Relaxed structures: amorphous Zr38Mo25Ti20Si17

A learned potential made each cell by melting and quenching, and DFT then relaxed it at 0 K.

A cell of the glass, with its volume free (25 Mo, 17 Si, 20 Ti and 38 Zr atoms), relaxed in r2SCAN:
100
Lattice="12.2646 0 0 0 12.2646 0 0 0 12.2646" pbc="T T T"
Mo 1.76 7.3 0.01
Ti 1.578 10.536 0.02
Zr 5.75 1.6 0.135
Zr 6.998 4.765 0.325
Si 9.344 6.527 0.706
Zr 11.58 8.383 0.902
Mo 3.564 8.74 0.903
Zr 11.838 5.084 1.173
Mo 5.974 8.884 1.278
Si 1.206 2.602 1.402
Zr 8.668 9.276 1.411
Zr 3.905 3.786 1.661
Ti 6.698 11.63 1.845
Mo 7.795 2.116 1.938
Si 5.119 6.304 2.027
Zr 0.249 12.149 1.954
Zr 3.664 11.356 2.161
Mo 11.033 2.348 2.292
Mo 2.588 6.439 2.305
Ti 9.151 4.469 2.395
Si 5.229 1.416 2.918
Zr 1.284 9.359 2.902
Zr 9.478 12.137 2.922
Mo 1.415 4.231 3.128
Zr 7.397 6.95 3.226
Ti 10.229 7.128 3.297
Zr 6.542 3.888 3.502
Si 0.423 6.709 3.62
Mo 10.395 9.75 3.616
Zr 2.365 1.485 3.669
Zr 4.465 8.481 3.822
Ti 7.311 10.017 3.887
Mo 11.191 4.72 4.159
Ti 4.086 5.361 4.247
Mo 9.404 2.454 4.44
Mo 7.208 0.795 4.469
Si 0.037 2.55 4.582
Mo 5.058 11.657 4.63
Mo 2.466 11.199 4.879
Mo 8.931 5.064 5.131
Zr 11.882 12.184 5.15
Mo 1.901 8.14 5.167
Mo 11.757 9.244 5.586
Zr 4.638 2.46 5.652
Zr 1.583 4.986 5.727
Ti 9.131 11.023 5.689
Si 7.32 2.884 5.872
Zr 8.966 8.052 5.892
Ti 11.446 6.489 6.169
Si 3.956 6.936 6.298
Zr 6.429 5.563 6.384
Zr 6.188 8.95 6.39
Mo 3.578 9.513 6.63
Zr 1.777 1.893 6.686
Mo 9.333 1.14 6.779
Si 3.859 12.207 6.827
Zr 11.132 3.39 6.883
Zr 6.66 0.357 7.185
Si 9.013 5.88 7.546
Zr 1.449 10.989 7.62
Zr 1.549 7.528 7.736
Mo 10.913 10.526 7.663
Zr 3.539 4.58 7.82
Si 11.736 0.768 7.889
Mo 8.563 3.411 7.889
Si 5.941 3.331 8.017
Ti 8.313 9.994 8.221
Ti 10.539 7.884 8.334
Ti 0.58 4.905 8.586
Ti 4.789 7.24 8.773
Mo 7.562 7.728 8.808
Zr 5.036 10.427 8.789
Zr 4.309 1.396 9.09
Zr 9.437 12.146 9.401
Ti 1.187 2.218 9.53
Mo 6.699 5.449 9.476
Ti 10.477 2.406 9.61
Si 2.585 6.134 9.931
Si 6.598 0.134 10.049
Si 2.604 11.779 10.019
Zr 2.593 8.983 10.106
Zr 7.486 2.699 10.213
Zr 9.491 5.338 10.152
Mo 11.882 9.508 10.155
Ti 0.079 11.947 10.206
Zr 4.543 3.93 10.629
Zr 12.196 6.741 10.581
Si 11.857 4.049 10.847
Ti 9.643 8.359 10.893
Si 5.161 8.662 10.962
Zr 7.456 10.093 11.14
Mo 7.23 7.311 11.607
Ti 1.931 4.346 11.741
Zr 4.606 11.155 11.682
Ti 4.307 6.428 11.84
Ti 11.857 1.723 11.942
Zr 2.68 1.262 12.012
Zr 8.873 0.683 12.221
Ti 10.688 10.838 12.153
Mo 9.745 3.382 12.254

A cell of the glass, with its volume free (25 Mo, 17 Si, 20 Ti and 38 Zr atoms), relaxed in r2SCAN:
100
Lattice="12.2772 0 0 0 12.2772 0 0 0 12.2772" pbc="T T T"
Zr 6.961 4.517 0.164
Zr 10.492 4.12 0.348
Ti 6.793 10.77 0.322
Mo 2.348 10.17 0.511
Zr 9.673 8.847 0.626
Mo 0.694 2.201 0.818
Zr 6.47 7.695 0.928
Mo 1.174 4.646 1.149
Zr 4.313 5.189 1.16
Zr 11.982 11.484 1.155
Si 8.754 6.192 1.296
Mo 9.084 11.694 1.277
Zr 8.181 1.99 1.368
Si 10.734 1.546 1.517
Zr 2.365 7.462 1.639
Si 0.037 8.81 1.624
Zr 2.977 0.28 2.114
Zr 4.653 9.924 2.279
Zr 5.423 2.874 2.537
Si 7.639 9.718 2.499
Zr 11.16 6.545 2.567
Mo 9.025 4.232 2.942
Zr 6.863 12.239 3.209
Mo 0.232 0.601 3.289
Zr 11.654 3.46 3.307
Ti 1.514 10.238 3.304
Zr 2.382 2.948 3.358
Zr 10.5 9.959 3.362
Zr 6.6 5.506 3.514
Ti 8.46 7.556 3.466
Si 1.139 5.534 3.675
Mo 3.62 5.951 3.698
Ti 9.917 0.817 3.883
Si 3.2 8.48 4.219
Mo 4.648 1.098 4.312
Mo 0.606 8.091 4.338
Ti 7.547 2.517 4.519
Ti 5.711 8.254 4.719
Si 1.99 12.082 5.007
Si 9.024 5.449 5.056
Ti 4.356 10.919 5.073
Zr 4.651 3.915 5.279
Mo 10.005 7.963 5.384
Zr 8.093 10.223 5.381
Ti 11.601 5.795 5.568
Ti 0.148 1.545 5.668
Ti 10.087 3.19 5.823
Mo 1.322 3.886 5.784
Mo 7.56 7.209 6.122
Zr 11.443 10.885 6.053
Mo 9.062 0.814 6.244
Zr 2.233 6.54 6.195
Ti 3.225 1.649 6.349
Zr 6.129 0.737 6.556
Mo 7.509 3.782 6.628
Zr 2.284 9.564 6.578
Si 12.13 8.154 6.732
Zr 5.322 6.035 7.288
Ti 9.427 5.627 7.598
Mo 11.809 3.933 7.711
Zr 5.833 9.23 7.655
Si 4.141 11.462 7.707
Si 5.22 3.212 7.785
Ti 1.501 12.028 7.754
Si 1.404 2.25 7.955
Zr 9.479 8.798 7.965
Mo 11.529 0.992 8.274
Zr 2.861 4.414 8.353
Zr 8.771 11.69 8.421
Ti 9.603 2.601 8.487
Ti 12.188 6.306 8.659
Si 7.418 7.183 8.658
Ti 3.219 7.638 8.821
Mo 0.902 8.691 8.972
Zr 6.958 1.759 9.145
Mo 7.314 4.64 9.086
Ti 11.65 10.825 9.109
Zr 3.758 1.319 9.387
Ti 2.885 10.422 9.723
Si 10.481 4.71 9.875
Ti 5.97 11.325 9.866
Mo 5.091 3.9 10.265
Si 10.854 8.42 10.251
Zr 0.456 3.225 10.372
Mo 7.256 9.044 10.433
Zr 5.434 6.681 10.463
Mo 8.579 3.052 10.828
Zr 8.861 6.627 10.831
Mo 9.33 10.474 10.803
Ti 1.355 0.238 10.964
Zr 10.707 0.886 11.043
Zr 2.543 5.58 11.003
Si 2.282 8.248 11.149
Si 8.066 0.343 11.212
Mo 0.272 10.004 11.328
Mo 4.713 9.176 11.469
Zr 12.189 6.757 11.808
Mo 4.06 11.78 11.871
Zr 5.743 1.388 12.03
Zr 3.152 2.645 12.151

A cell of the glass, with its volume free (25 Mo, 17 Si, 20 Ti and 38 Zr atoms), relaxed in r2SCAN:
100
Lattice="12.2712 0 0 0 12.2712 0 0 0 12.2712" pbc="T T T"
Ti 9.946 7.954 0.013
Mo 7.804 6.583 0.115
Ti 4.122 10.037 0.109
Si 11.121 0.596 0.247
Ti 5.917 5.128 0.474
Si 1.649 11.314 0.506
Mo 1.128 1.716 0.748
Zr 3.385 6.933 0.652
Ti 0.748 4.528 0.88
Mo 10.253 5.071 0.975
Ti 6.057 0.019 1.089
Ti 3.384 3.565 1.175
Ti 0.614 7.14 1.492
Ti 11.553 9.722 1.574
Zr 7.947 2.781 1.745
Zr 9.171 11.821 1.803
Mo 10.907 2.557 1.928
Zr 5.811 7.939 2.023
Si 5.336 2.32 2.102
Mo 2.212 9.443 2.089
Mo 8.726 8.834 2.284
Zr 3.176 0.474 2.489
Si 10.648 7.278 2.504
Ti 8.407 6.009 2.734
Si 4.558 10.362 2.832
Mo 1.348 2.829 2.936
Zr 12.161 12.258 3.069
Zr 5.697 4.988 3.223
Zr 2.509 5.522 3.224
Ti 7.159 10.283 3.285
Ti 11.681 5.075 3.412
Ti 5.937 0.27 3.794
Mo 9.249 3.802 3.835
Mo 9.289 1.101 4.049
Zr 0.198 8.698 4.048
Mo 3.912 2.855 4.175
Mo 6.69 2.579 4.441
Si 11.582 2.605 4.362
Zr 3.591 8.043 4.437
Zr 9.771 10.489 4.634
Mo 9.583 6.866 4.847
Zr 7.01 7.566 4.885
Zr 2.559 10.732 4.864
Zr 1.65 1.189 5.359
Mo 1.39 3.897 5.496
Zr 5.579 10.064 5.551
Ti 7.455 4.81 5.703
Si 12.255 10.995 5.696
Zr 1.151 6.408 5.822
Zr 4.487 5.215 5.906
Mo 4.356 0.448 6.043
Si 8.584 2.562 6.129
Zr 10.589 4.543 6.285
Zr 10.918 1.076 6.434
Zr 7.843 12.222 6.36
Si 3.435 2.876 6.736
Zr 10.879 7.907 6.724
Mo 5.995 2.229 6.855
Ti 8.285 9.235 6.922
Si 3.315 7.444 7.116
Zr 1.159 9.083 7.517
Ti 8.442 6.526 7.579
Mo 3.669 10.053 7.632
Mo 10.543 10.68 7.647
Mo 1.211 11.915 7.797
Zr 5.812 7.692 7.997
Zr 1.006 2.544 8.125
Mo 5.696 11.387 8.101
Ti 2.879 5.077 8.297
Mo 5.174 3.879 8.528
Si 10.888 3.369 8.666
Zr 8.236 3.216 8.786
Zr 0.221 5.772 8.795
Zr 3.689 1.186 8.917
Mo 6.867 1.1 9.18
Zr 10.379 0.584 9.337
Zr 8.064 10.594 9.421
Zr 10.605 8.459 9.458
Si 0.017 10.578 9.539
Ti 3.245 7.851 9.744
Ti 6.792 5.474 9.892
Si 5.159 9.618 9.925
Ti 2.746 10.787 9.94
Zr 9.654 5.623 9.963
Si 7.947 7.796 9.97
Zr 0.877 0.612 10.571
Si 4.333 5.358 10.596
Zr 2.42 3.318 10.771
Mo 5.566 11.918 10.861
Mo 1.874 5.982 11.004
Zr 5.673 2.666 11.221
Mo 5.659 7.508 11.247
Zr 11.123 3.128 11.299
Ti 10.363 10.665 11.362
Zr 8.442 0.894 11.543
Si 11.723 6.272 11.484
Zr 0.933 8.824 11.455
Si 8.219 4.023 11.598
Mo 3.488 0.73 11.887
Zr 7.338 9.8 12.236

A cell of the glass, with its volume free (25 Mo, 17 Si, 20 Ti and 38 Zr atoms), relaxed in r2SCAN:
100
Lattice="12.2428 0 0 0 12.2428 0 0 0 12.2428" pbc="T T T"
Zr 10.477 4.582 0.138
Zr 0.866 2.554 0.344
Zr 4.864 11.81 0.264
Si 1.262 5.251 0.403
Zr 11.586 7.508 0.702
Si 1.853 8.698 0.959
Zr 10.023 10.507 1.203
Ti 7.999 7.142 1.342
Ti 2.179 11.248 1.3
Si 12.119 0.045 1.35
Zr 7.688 0.76 1.387
Zr 7.814 4.072 1.427
Mo 5.534 5.95 1.505
Mo 5.436 2.424 1.559
Ti 3.292 4.108 1.74
Zr 4.319 9.056 1.837
Zr 7.121 10.17 1.753
Si 3.184 1.338 1.943
Zr 10.261 1.845 2.106
Mo 2.215 6.62 2.379
Si 9.895 5.929 2.647
Mo 0.061 9.87 2.639
Zr 0.133 4.692 2.728
Mo 5.414 12.219 2.947
Si 5.46 4.21 3.398
Si 12.158 7.377 3.438
Mo 6.754 8.135 3.389
Zr 0.865 1.711 3.469
Zr 9.739 8.632 3.617
Ti 2.109 8.907 3.742
Ti 2.912 11.632 3.823
Mo 11.236 11.662 3.902
Mo 10.051 3.704 4.008
Zr 7.405 2.382 4.111
Zr 4.351 6.615 4.06
Zr 8.318 11.379 4.249
Zr 7.556 5.818 4.299
Zr 4.125 2.051 4.458
Mo 2.639 4.227 4.703
Zr 5.293 9.876 4.723
Si 0.195 3.86 5.225
Ti 1.409 6.375 5.228
Si 6.098 0.261 5.304
Ti 10.499 1.227 5.332
Zr 10.64 6.074 5.503
Ti 0.88 11.04 5.636
Mo 12.125 8.657 5.683
Mo 8.198 8.625 5.884
Mo 5.663 4.267 6.014
Ti 2.741 8.768 6.198
Mo 3.665 11.801 6.169
Ti 8.687 3.814 6.297
Zr 1.516 1.605 6.413
Si 3.559 5.708 6.551
Zr 5.672 7.501 6.628
Mo 8.113 1.214 6.679
Zr 10.175 10.532 6.705
Ti 7.064 10.816 6.923
Mo 11.237 3.024 7.2
Mo 3.716 3.171 7.237
Ti 1.299 4.596 7.506
Ti 5.604 1.05 7.672
Si 9.819 7.807 7.73
Zr 7.652 6.084 7.959
Mo 12.232 7.445 7.972
Zr 4.403 9.789 8.11
Ti 10.333 5.086 8.338
Zr 11.665 0.41 8.449
Zr 1.124 10.051 8.394
Si 9.216 2.667 8.611
Ti 6.744 3.334 8.561
Zr 2.646 7.201 8.709
Ti 4.588 5.102 8.854
Zr 3.234 0.21 8.957
Zr 7.681 9.04 9.047
Zr 8.53 0.064 9.084
Mo 1.51 2.392 9.261
Si 5.409 7.459 9.361
Si 4.391 2.615 9.534
Si 5.92 11.223 9.763
Zr 10.548 9.923 10.004
Ti 11.288 2.748 10.112
Zr 0.268 5.505 10.181
Ti 9.818 6.965 10.247
Mo 8.433 4.513 10.359
Si 0.593 8.192 10.42
Mo 2.65 4.216 10.656
Zr 6.361 1.495 10.899
Zr 2.935 9.926 10.941
Ti 1.13 0.19 10.997
Mo 7.154 6.557 11.039
Mo 8.995 2.218 11.206
Mo 7.939 11.226 11.382
Zr 5.439 4.24 11.542
Ti 10.516 0.341 11.559
Zr 5.871 8.874 11.58
Mo 3.413 1.758 11.692
Si 8.637 8.776 11.665
Zr 3.464 6.734 11.792
Mo 0.236 10.243 11.948

A cell of the glass, with its volume free (25 Mo, 17 Si, 20 Ti and 38 Zr atoms), relaxed in r2SCAN:
100
Lattice="12.257 0 0 0 12.257 0 0 0 12.257" pbc="T T T"
Ti 9.599 10.572 0.367
Mo 8.859 0.831 0.545
Zr 0.434 12.15 0.519
Ti 8.162 3.35 0.603
Ti 3.4 6.092 0.703
Mo 9.971 8.082 0.718
Mo 6.582 11.169 0.732
Zr 11.29 2.563 0.784
Zr 2.859 2.718 0.892
Zr 10.159 5.348 1.009
Zr 6.876 6.304 1.131
Mo 0.905 4.716 1.379
Zr 5.03 8.786 1.49
Ti 12.132 9.492 1.684
Si 7.793 9.015 1.89
Si 2.455 0.484 2.267
Zr 2.079 7.642 2.344
Mo 4.852 11.929 2.335
Zr 5.408 4.062 2.397
Ti 2.637 10.257 2.461
Mo 10.492 0.213 2.571
Si 8.314 11.374 2.556
Zr 7.13 1.501 2.801
Si 9.18 7.032 2.915
Si 4.553 6.569 3.012
Mo 9.975 2.648 3.121
Ti 11.737 7.152 3.106
Si 0.489 11.543 3.177
Ti 4.194 1.969 3.47
Mo 11.444 4.705 3.511
Zr 0.761 2.163 3.58
Zr 8.046 4.633 3.709
Zr 2.342 4.962 3.829
Mo 6.849 7.417 3.784
Zr 9.935 9.572 3.792
Zr 6.413 10.27 4.099
Mo 0.731 9.39 4.403
Zr 3.707 8.645 4.724
Zr 2.55 11.825 5.004
Zr 8.449 0.213 5.183
Mo 6.62 2.783 5.324
Zr 11.386 12.204 5.361
Zr 5.055 5.354 5.467
Zr 9.83 6.619 5.57
Zr 3.254 2.705 5.729
Ti 9.829 3.069 5.703
Zr 5.428 0.487 5.78
Ti 0.218 4.101 5.951
Zr 0.701 7.1 5.997
Zr 6.473 8.069 6.28
Si 0.944 1.579 6.361
Mo 8.883 9.548 6.447
Si 2.467 5.125 6.704
Mo 11.282 9.568 6.748
Ti 7.745 4.679 6.831
Mo 1.736 9.931 7.012
Si 4.479 10.219 6.982
Mo 5.219 3.37 7.528
Ti 7.11 11.04 7.55
Zr 3.48 7.532 7.651
Ti 9.73 11.966 7.718
Mo 10.095 4.885 7.896
Zr 3.127 0.479 8.003
Mo 11.28 2.328 8.036
Si 5.797 6.063 8.047
Si 10.983 7.378 7.996
Mo 8.749 2.137 8.075
Ti 0.172 11.915 8.123
Mo 1.955 3.023 8.222
Ti 6.339 1.335 8.631
Zr 8.254 7.086 8.57
Zr 0.569 5.35 8.811
Mo 6.206 9.083 8.879
Mo 3.777 4.858 9.08
Ti 0.689 8.697 9.062
Mo 3.188 9.725 9.341
Ti 5.108 11.482 9.397
Zr 9.858 9.62 9.452
Zr 6.812 4.108 9.712
Si 2.448 7.08 10.145
Mo 1.581 11.508 10.132
Ti 3.876 2.361 10.184
Ti 9.985 3.567 10.305
Zr 10.55 0.362 10.424
Mo 10.441 6.661 10.404
Ti 7.594 11.443 10.434
Si 8.106 1.802 10.523
Zr 0.807 2.129 10.523
Zr 5.158 7.02 10.61
Ti 2.269 4.601 11.127
Mo 8.478 5.666 11.13
Si 5.183 9.725 11.222
Si 11.887 9.86 11.324
Si 11.98 4.624 11.35
Zr 7.684 8.535 11.436
Si 4.892 4.293 11.753
Zr 0.379 7.098 12.001
Zr 2.364 9.217 11.969
Zr 3.575 11.95 11.976
Zr 5.914 1.649 12.13

A cell of the glass, with its volume free (25 Mo, 17 Si, 20 Ti and 38 Zr atoms), relaxed in r2SCAN:
100
Lattice="12.2473 0 0 0 12.2473 0 0 0 12.2473" pbc="T T T"
Zr 9.829 0 0.052
Mo 4.847 0.193 0.202
Mo 11.1 9.449 0.444
Ti 5.242 9.939 0.704
Zr 0.828 6.815 0.829
Zr 2.013 0.967 1.049
Zr 2.069 10.038 1.039
Ti 3.097 4.111 1.1
Ti 11.563 1.882 1.444
Zr 10.685 4.895 1.394
Si 6.612 6.146 1.503
Mo 8.67 2.379 1.72
Zr 3.981 7.321 1.673
Ti 8.911 7.199 1.844
Zr 5.675 2.093 2.001
Si 9.226 9.841 2.173
Ti 11.761 11.159 2.226
Mo 6.709 8.71 2.277
Zr 7.117 11.65 2.419
Si 0.776 3.82 2.545
Si 4.121 11.948 2.506
Mo 4.893 4.654 2.58
Si 9.828 0.596 2.939
Ti 11.175 8.336 2.941
Ti 7.984 4.452 2.953
Ti 2.365 5.733 3.354
Ti 1.895 11.641 3.632
Si 0.633 1.575 3.716
Zr 3.191 2.441 3.695
Ti 4.444 9.593 3.673
Mo 11.953 5.935 3.772
Zr 1.583 8.549 3.809
Zr 10.569 3.266 3.956
Zr 6.241 6.725 4.235
Mo 9.573 6.058 4.361
Mo 7.944 1.34 4.514
Mo 6.029 3.26 4.493
Mo 8.485 8.408 4.504
Zr 9.61 10.758 4.694
Si 4.088 4.884 4.997
Zr 4.774 0.254 5.153
Zr 6.627 10.251 5.276
Mo 0.212 10.494 5.305
Zr 1.151 3.746 5.463
Mo 3.758 7.775 5.539
Zr 11.06 0.776 5.559
Si 1.273 6.552 5.575
Si 2.704 10.3 5.589
Ti 11.084 8.125 5.696
Zr 8.745 3.553 6.208
Zr 1.789 0.839 6.364
Mo 3.906 2.879 6.514
Si 6.412 1.936 6.576
Si 8.772 6.841 6.783
Zr 6.152 4.876 6.869
Zr 11.417 5.438 6.951
Ti 1.362 8.502 7.118
Ti 8.708 0.684 7.173
Zr 6.045 7.978 7.255
Zr 3.147 5.77 7.377
Zr 8.649 9.633 7.387
Mo 4.223 10.392 7.439
Mo 11.207 2.863 7.5
Mo 11.303 10.296 7.473
Ti 6.381 11.826 7.757
Mo 1.627 10.883 8.135
Ti 4.072 1.019 8.237
Ti 10.819 7.674 8.51
Zr 1.543 3.425 8.673
Ti 8.85 5.067 8.752
Zr 11.366 0.379 8.851
Si 1.02 6.55 8.939
Si 4.331 3.947 9.003
Zr 6.781 2.744 9.088
Zr 3.555 8.238 9.078
Mo 6.015 5.943 9.338
Si 1.751 0.788 9.411
Mo 9.505 2.555 9.487
Mo 8.2 7.542 9.476
Ti 8.342 0.084 9.725
Zr 6.337 9.855 9.848
Zr 10.039 9.981 10.043
Si 5.782 0.445 10.145
Zr 11.398 4.908 10.294
Zr 0.704 8.973 10.331
Zr 3.352 11.163 10.532
Zr 2.866 5.631 10.777
Mo 12.166 2.024 10.865
Zr 3.557 2.173 10.976
Mo 0.51 11.784 11.389
Zr 5.973 7.4 11.496
Ti 10.278 7.401 11.501
Mo 3.251 8.41 11.621
Zr 8.36 5.064 11.692
Mo 7.385 1.866 11.763
Zr 5.646 4.304 11.774
Si 9.933 2.843 11.884
Si 7.157 11.565 11.93
Mo 1.017 3.75 12.167
Ti 8.182 9.253 12.166
